Relaxed structures from a DFT study of an adatom of Mo on free-standing monolayer MoS2 (2H) under 2% biaxial tension

They can include metastable forms and reference structures, such as a clean host or a free molecule. Learned potentials proposed many of the starting structures, and made any amorphous part.

A slab (Mo37S72, charge +2, net moment 4 μB), relaxed in rev-vdW-DF2:
109
Lattice="19.4005 0 0 -9.7003 16.8013 0 0 0 19" pbc="T T F"
S 6.468 1.872 7.247
S 9.7 1.872 7.235
S 12.933 1.872 7.248
S 4.856 4.665 7.247
S 8.086 4.668 7.235
S 11.315 4.668 7.235
S 14.546 4.665 7.248
S -3.238 7.465 7.236
S 0 7.461 7.239
S 3.238 7.466 7.236
S 6.471 7.465 7.234
S 9.701 7.465 7.235
S 12.93 7.465 7.235
S -4.854 10.265 7.236
S -1.619 10.266 7.23
S 1.619 10.266 7.23
S 4.854 10.265 7.236
S 8.088 10.264 7.248
S 11.313 10.264 7.248
S -3.239 13.071 7.239
S 0 13.07 7.231
S 3.238 13.071 7.239
S -1.616 15.872 7.236
S 1.616 15.872 7.236
S 0 1.861 7.328
S 3.238 1.869 7.276
S 16.164 1.869 7.277
S -1.622 4.662 7.263
S 1.623 4.663 7.262
S -6.473 13.065 7.263
S 6.473 13.064 7.263
S 9.7 13.064 7.277
S -8.088 15.871 7.328
S -4.851 15.875 7.262
S 4.85 15.875 7.263
S 8.088 15.871 7.329
Mo 3.263 0.01 8.836
Mo 6.48 0.005 8.796
Mo 9.7 0.004 8.784
Mo 12.92 0.004 8.797
Mo 16.137 0.009 8.837
Mo 1.64 2.822 8.836
Mo 4.863 2.808 8.809
Mo 8.089 2.805 8.788
Mo 11.312 2.805 8.788
Mo 14.538 2.807 8.81
Mo 17.762 2.821 8.837
Mo 0 5.606 8.801
Mo 3.244 5.61 8.796
Mo 6.474 5.603 8.788
Mo 9.7 5.601 8.784
Mo 12.927 5.603 8.788
Mo 16.157 5.61 8.796
Mo -1.619 8.401 8.782
Mo 1.619 8.401 8.782
Mo 4.854 8.398 8.783
Mo 8.085 8.394 8.788
Mo 11.316 8.394 8.788
Mo 14.547 8.399 8.784
Mo -3.234 11.199 8.782
Mo 0 11.201 8.777
Mo 3.233 11.198 8.783
Mo 6.464 11.187 8.796
Mo 9.7 11.187 8.81
Mo 12.937 11.187 8.796
Mo -4.845 13.999 8.802
Mo -1.615 14.003 8.783
Mo 1.615 14.002 8.783
Mo 4.845 13.998 8.802
Mo 8.076 13.971 8.837
Mo 11.324 13.972 8.837
Mo 0 0 8.889
S 6.489 1.872 10.346
S 9.7 1.869 10.336
S 12.911 1.872 10.346
S 4.866 4.684 10.345
S 8.089 4.671 10.336
S 11.311 4.67 10.336
S 14.535 4.684 10.346
S -3.238 7.48 10.336
S 0 7.481 10.337
S 3.238 7.48 10.336
S 6.469 7.466 10.336
S 9.7 7.46 10.336
S 12.932 7.466 10.336
S 8.077 10.245 10.346
S 11.324 10.245 10.346
S -4.841 10.257 10.336
S -1.615 10.269 10.329
S 1.614 10.268 10.329
S 4.841 10.257 10.336
S -3.221 13.061 10.337
S 0 13.065 10.329
S 3.221 13.06 10.337
S -1.603 15.866 10.336
S 1.603 15.865 10.336
S 3.267 1.887 10.372
S 16.134 1.886 10.372
S 0.001 1.961 10.406
S -1.633 4.71 10.357
S 1.634 4.71 10.356
S -6.438 13.032 10.357
S 6.437 13.031 10.357
S 9.7 13.03 10.372
S -8.002 15.823 10.406
S 8.003 15.821 10.405
S -4.804 15.861 10.357
S 4.804 15.861 10.357
Mo -0.001 0.001 11.77

A slab (Mo37S72, charge +1, net moment 5 μB), relaxed in rev-vdW-DF2:
109
Lattice="19.4005 0 0 -9.7003 16.8013 0 0 0 19" pbc="T T F"
S 6.467 1.87 7.236
S 9.7 1.869 7.227
S 12.934 1.87 7.236
S -1.621 4.659 7.247
S 1.621 4.659 7.247
S 4.853 4.665 7.236
S 8.085 4.667 7.228
S 11.316 4.667 7.228
S 14.547 4.665 7.236
S -3.236 7.465 7.228
S 0 7.46 7.231
S 3.236 7.465 7.228
S 6.47 7.465 7.228
S 9.7 7.465 7.228
S 12.931 7.465 7.227
S -4.853 10.266 7.228
S -1.618 10.266 7.224
S 1.618 10.266 7.225
S 4.853 10.266 7.228
S 8.087 10.265 7.237
S 11.314 10.265 7.237
S -6.475 13.067 7.247
S -3.239 13.07 7.231
S 0 13.069 7.224
S 3.239 13.07 7.232
S 6.475 13.067 7.247
S -4.854 15.874 7.247
S -1.617 15.87 7.228
S 1.617 15.87 7.228
S 4.854 15.874 7.247
S 0 1.848 7.314
S 3.237 1.868 7.258
S 16.164 1.868 7.258
S 9.7 13.063 7.259
S -8.099 15.876 7.314
S 8.099 15.876 7.314
Mo 3.259 0.012 8.818
Mo 6.476 0.002 8.785
Mo 9.7 0.002 8.775
Mo 12.924 0.002 8.785
Mo 16.142 0.012 8.818
Mo 1.64 2.815 8.818
Mo 4.861 2.806 8.796
Mo 8.087 2.803 8.779
Mo 11.313 2.803 8.779
Mo 14.539 2.806 8.796
Mo 17.76 2.815 8.818
Mo 0 5.601 8.79
Mo 3.241 5.607 8.785
Mo 6.472 5.602 8.779
Mo 9.7 5.6 8.777
Mo 12.929 5.602 8.779
Mo 16.16 5.607 8.785
Mo -1.618 8.401 8.775
Mo 1.618 8.401 8.775
Mo 4.852 8.399 8.775
Mo 8.084 8.395 8.779
Mo 11.316 8.395 8.779
Mo 14.548 8.399 8.775
Mo -3.234 11.199 8.775
Mo 0 11.2 8.771
Mo 3.234 11.199 8.775
Mo 6.464 11.191 8.785
Mo 9.7 11.187 8.796
Mo 12.936 11.191 8.785
Mo -4.849 14 8.79
Mo -1.616 14.002 8.775
Mo 1.616 14.002 8.775
Mo 4.849 14 8.79
Mo 8.082 13.972 8.818
Mo 11.319 13.972 8.818
Mo 0 -0.001 8.873
S 6.484 1.87 10.334
S 9.7 1.867 10.326
S 12.917 1.87 10.334
S -1.63 4.699 10.344
S 1.631 4.699 10.344
S 4.862 4.679 10.334
S 8.088 4.669 10.327
S 11.313 4.669 10.327
S 14.539 4.679 10.334
S -3.237 7.476 10.326
S 0 7.476 10.327
S 3.237 7.476 10.326
S 6.467 7.466 10.326
S 9.7 7.462 10.327
S 12.933 7.466 10.326
S -4.844 10.26 10.326
S -1.615 10.268 10.321
S 1.615 10.268 10.321
S 4.844 10.259 10.326
S 8.078 10.25 10.335
S 11.323 10.25 10.335
S -6.445 13.039 10.344
S 6.445 13.039 10.345
S -3.225 13.063 10.327
S 0 13.065 10.321
S 3.225 13.063 10.327
S -4.815 15.863 10.344
S -1.607 15.866 10.326
S 1.607 15.866 10.326
S 4.815 15.863 10.344
S 3.262 1.882 10.357
S 16.139 1.883 10.357
S 0 1.973 10.42
S 9.7 13.035 10.358
S -7.991 15.814 10.42
S 7.991 15.814 10.42
Mo -0.001 -0.001 11.776

A slab (Mo37S72), relaxed in rev-vdW-DF2:
109
Lattice="19.4005 0 0 -9.7003 16.8013 0 0 0 19" pbc="T T F"
S 0 2.096 7.659
S 3.29 1.848 7.844
S 16.11 1.848 7.844
S 6.491 1.902 7.812
S 9.7 1.904 7.802
S 12.909 1.902 7.812
S 8.095 4.724 7.849
S 11.305 4.724 7.849
S -1.615 10.226 7.84
S 1.615 10.225 7.84
S -3.204 13.025 7.826
S 0 13.023 7.8
S 3.204 13.025 7.826
S -4.769 15.843 7.842
S 4.769 15.843 7.842
S -1.586 15.851 7.778
S 1.586 15.851 7.778
S -1.642 4.669 7.851
S 1.643 4.669 7.851
S 4.871 4.696 7.854
S 14.53 4.696 7.854
S 0 7.435 7.854
S -3.244 7.458 7.864
S 3.244 7.458 7.864
S 6.495 7.514 7.892
S 9.7 7.537 7.91
S 12.906 7.514 7.892
S -4.856 10.253 7.884
S 4.856 10.253 7.884
S -6.427 13.045 7.922
S 6.427 13.045 7.922
S -7.872 15.764 7.871
S 7.872 15.763 7.871
S 8.135 10.35 7.968
S 11.265 10.35 7.968
S 9.7 13.224 8.137
Mo 0 0.028 8.879
Mo 6.55 0.009 9.341
Mo 9.7 0.007 9.329
Mo 12.851 0.009 9.341
Mo -1.586 13.983 9.349
Mo 1.586 13.983 9.349
Mo 3.384 0 9.436
Mo 16.016 0 9.436
Mo 1.654 2.767 9.358
Mo 4.883 2.817 9.384
Mo 8.099 2.83 9.365
Mo 11.302 2.83 9.365
Mo 14.518 2.817 9.384
Mo 17.747 2.768 9.358
Mo 0 5.569 9.397
Mo 3.244 5.596 9.407
Mo 6.481 5.626 9.412
Mo 9.7 5.638 9.418
Mo 12.919 5.626 9.412
Mo 16.157 5.596 9.407
Mo -4.842 8.392 9.43
Mo -1.612 8.373 9.403
Mo 1.612 8.373 9.403
Mo 4.842 8.392 9.43
Mo -3.203 11.177 9.4
Mo 0 11.172 9.376
Mo 3.203 11.177 9.4
Mo -4.753 13.968 9.414
Mo 4.753 13.968 9.414
Mo 8.089 8.443 9.474
Mo 11.311 8.443 9.474
Mo -6.43 11.191 9.469
Mo 6.43 11.191 9.469
Mo 9.7 11.295 9.563
Mo -7.852 14.025 9.619
Mo 7.852 14.025 9.619
S 0 1.569 10.739
S 3.279 1.882 10.937
S 6.509 1.874 10.908
S 9.7 1.869 10.898
S 12.891 1.874 10.908
S 16.122 1.882 10.937
S -1.62 4.612 10.928
S 1.62 4.612 10.928
S 4.869 4.669 10.949
S 8.092 4.672 10.947
S 11.309 4.672 10.947
S 14.532 4.668 10.949
S -1.594 10.242 10.944
S 1.594 10.242 10.944
S -3.14 13.046 10.942
S 3.14 13.046 10.942
S 0 13.051 10.909
S -4.651 15.875 10.927
S -1.566 15.864 10.889
S 1.566 15.864 10.89
S 4.651 15.875 10.927
S -3.22 7.447 10.965
S 0 7.43 10.95
S 3.22 7.447 10.965
S 6.46 7.472 10.985
S 9.7 7.479 11.004
S 12.94 7.472 10.985
S -4.793 10.24 10.981
S 4.793 10.24 10.981
S 8.064 10.301 11.047
S 11.337 10.301 11.047
Mo 9.7 15.849 10.965
S -6.264 12.987 11.051
S 6.264 12.986 11.051
S 9.7 13.304 11.153
S -7.421 15.697 11.341
S 7.421 15.697 11.341

A slab (Mo37S72, charge -1, net moment 1 μB), relaxed in rev-vdW-DF2:
109
Lattice="19.4005 0 0 -9.7003 16.8013 0 0 0 19" pbc="T T F"
S 0 2.145 7.639
S 6.485 1.898 7.822
S 9.7 1.902 7.811
S 12.916 1.898 7.822
S -1.614 10.229 7.847
S 1.614 10.229 7.847
S -3.203 13.024 7.837
S 0 13.024 7.808
S 3.203 13.024 7.837
S -1.59 15.851 7.787
S 1.59 15.851 7.787
S 3.279 1.841 7.855
S 16.122 1.841 7.855
S -1.643 4.691 7.852
S 1.643 4.691 7.852
S 4.867 4.694 7.862
S 8.093 4.721 7.858
S 11.307 4.721 7.858
S 14.534 4.694 7.862
S 0 7.448 7.857
S -3.242 7.463 7.871
S 3.242 7.463 7.871
S 6.492 7.513 7.902
S 9.7 7.536 7.921
S 12.909 7.513 7.902
S -4.85 10.251 7.895
S 4.85 10.251 7.895
S -6.419 13.037 7.932
S 6.419 13.037 7.932
S -7.903 15.758 7.908
S -4.783 15.838 7.858
S 4.783 15.838 7.858
S 7.902 15.758 7.908
S 8.123 10.347 7.982
S 11.278 10.347 7.982
S 9.7 13.212 8.141
Mo 0 0.096 8.927
Mo 9.7 0.005 9.337
Mo 6.544 0.006 9.35
Mo 12.857 0.006 9.35
Mo 1.64 2.795 9.355
Mo 4.875 2.814 9.39
Mo 8.096 2.826 9.373
Mo 11.305 2.826 9.373
Mo 14.526 2.814 9.39
Mo 17.761 2.795 9.355
Mo 0 5.587 9.399
Mo 3.242 5.604 9.414
Mo 6.478 5.623 9.42
Mo 9.7 5.634 9.426
Mo 12.923 5.623 9.42
Mo 16.159 5.604 9.414
Mo -4.836 8.392 9.438
Mo -1.611 8.379 9.41
Mo 1.611 8.379 9.41
Mo 4.836 8.392 9.438
Mo -3.197 11.175 9.41
Mo 0 11.174 9.384
Mo 3.197 11.175 9.41
Mo -4.752 13.96 9.427
Mo -1.585 13.983 9.357
Mo 1.585 13.983 9.357
Mo 4.752 13.96 9.427
Mo 8.086 8.441 9.482
Mo 11.315 8.441 9.482
Mo -6.413 11.187 9.485
Mo 6.413 11.187 9.485
Mo -6.33 16.789 9.451
Mo 6.33 16.789 9.451
Mo 9.7 11.284 9.57
Mo -7.838 13.984 9.637
Mo 7.838 13.984 9.637
S 0 1.637 10.761
S 3.259 1.885 10.935
S 6.502 1.872 10.915
S 9.7 1.867 10.904
S 12.899 1.872 10.915
S 16.141 1.885 10.935
S -1.617 4.629 10.932
S 1.617 4.629 10.932
S 0 13.052 10.917
Mo 9.7 15.832 10.936
S -4.659 15.87 10.937
S -1.568 15.864 10.897
S 1.568 15.863 10.897
S 4.659 15.87 10.937
S 4.863 4.666 10.954
S 8.09 4.669 10.953
S 11.31 4.669 10.953
S 14.537 4.666 10.954
S -3.216 7.45 10.973
S 0 7.439 10.958
S 3.216 7.45 10.973
S 6.457 7.469 10.992
S 9.7 7.478 11.01
S 12.944 7.469 10.992
S -4.782 10.235 10.994
S -1.59 10.244 10.953
S 1.59 10.244 10.953
S 4.782 10.235 10.994
S -3.136 13.044 10.952
S 3.136 13.044 10.952
S 8.059 10.296 11.056
S 11.342 10.296 11.056
S -6.246 12.974 11.078
S 6.246 12.974 11.078
S 9.7 13.277 11.133
S -7.428 15.674 11.361
S 7.428 15.674 11.361
